Relaxed structures: P2/c NiWO4(010) on Fd-3m C(111)

1 cell of NiWO4(010) on 8 of C(111), with [001] along [10-1]; the film is strained by +2.9% and −4.4% in the plane and +1.3% along its normal. The learned potential PET-MAD placed the film on the substrate, for up to three pairs of terminations. DFT then relaxed up to 6 Å on each side of the interface, with the rest of the substrate held and the rest of the film rigid, and the same atoms of each slab alone.

The strained slab of P2/c NiWO4(010) alone (16 Ni, 64 O and 16 W atoms), relaxed in r2SCAN+rVV10:
96
Lattice="5.0329 0 0 0 8.7173 0 0 0 35.84" pbc="T T F"
O 0.256 1.435 7.187
O 3.478 3.621 7.187
O 0.256 5.794 7.187
O 3.478 7.979 7.187
Ni 1.867 2.528 7.527
Ni 1.867 6.887 7.527
W 4.384 0.348 8.275
W 4.384 4.707 8.275
O 2.811 1.363 8.723
O 0.924 3.694 8.724
O 2.811 5.721 8.723
O 0.924 8.053 8.723
O 0.279 1.329 9.953
O 3.457 3.728 9.953
O 0.279 5.688 9.953
O 3.456 8.087 9.953
W 1.868 0.35 10.346
W 1.868 4.709 10.346
Ni 4.385 2.529 11.319
Ni 4.385 6.888 11.319
O 2.654 1.492 11.491
O 1.082 3.566 11.491
O 2.655 5.85 11.491
O 1.082 7.925 11.491
O 0.161 1.417 12.888
O 3.577 3.639 12.89
O 0.161 5.776 12.888
O 3.577 7.998 12.89
Ni 1.869 2.53 13.061
Ni 1.869 6.889 13.061
W 4.384 0.352 14.084
W 4.384 4.711 14.084
O 2.775 1.325 14.434
O 0.962 3.732 14.434
O 2.775 5.684 14.434
O 0.962 8.091 14.434
O 0.257 1.325 15.695
O 3.476 3.731 15.696
O 0.257 5.684 15.695
O 3.476 8.09 15.696
W 1.867 0.347 16.045
W 1.867 4.705 16.045
Ni 4.384 2.528 17.069
Ni 4.384 6.886 17.069
O 2.676 1.416 17.24
O 1.058 3.64 17.241
O 2.676 5.775 17.24
O 1.058 7.998 17.241
O 0.161 1.417 18.597
O 3.577 3.639 18.599
O 0.161 5.776 18.597
O 3.577 7.998 18.599
Ni 1.869 2.53 18.77
Ni 1.869 6.889 18.77
W 4.384 0.352 19.793
W 4.384 4.711 19.793
O 2.775 1.325 20.144
O 0.962 3.732 20.143
O 2.775 5.684 20.144
O 0.962 8.091 20.143
O 0.257 1.325 21.404
O 3.476 3.731 21.405
O 0.257 5.684 21.404
O 3.476 8.09 21.405
W 1.867 0.347 21.755
W 1.867 4.705 21.755
Ni 4.384 2.528 22.778
Ni 4.384 6.886 22.778
O 2.676 1.416 22.949
O 2.676 5.775 22.949
O 1.058 3.64 22.95
O 1.058 7.998 22.95
O 0.129 1.478 24.393
O 3.606 3.577 24.392
O 0.13 5.836 24.392
O 3.606 7.936 24.393
Ni 1.867 2.529 24.605
Ni 1.866 6.888 24.605
W 4.38 0.352 25.533
W 4.38 4.71 25.533
O 2.828 1.34 25.96
O 0.901 3.711 25.965
O 2.828 5.699 25.961
O 0.902 8.071 25.966
O 0.325 1.342 27.171
O 3.398 3.706 27.172
O 0.325 5.701 27.171
O 3.398 8.064 27.172
W 1.86 0.338 27.661
W 1.86 4.698 27.661
Ni 4.377 2.522 28.309
Ni 4.378 6.881 28.309
O 2.758 1.411 28.764
O 0.96 3.635 28.769
O 2.759 5.77 28.763
O 0.96 7.995 28.771
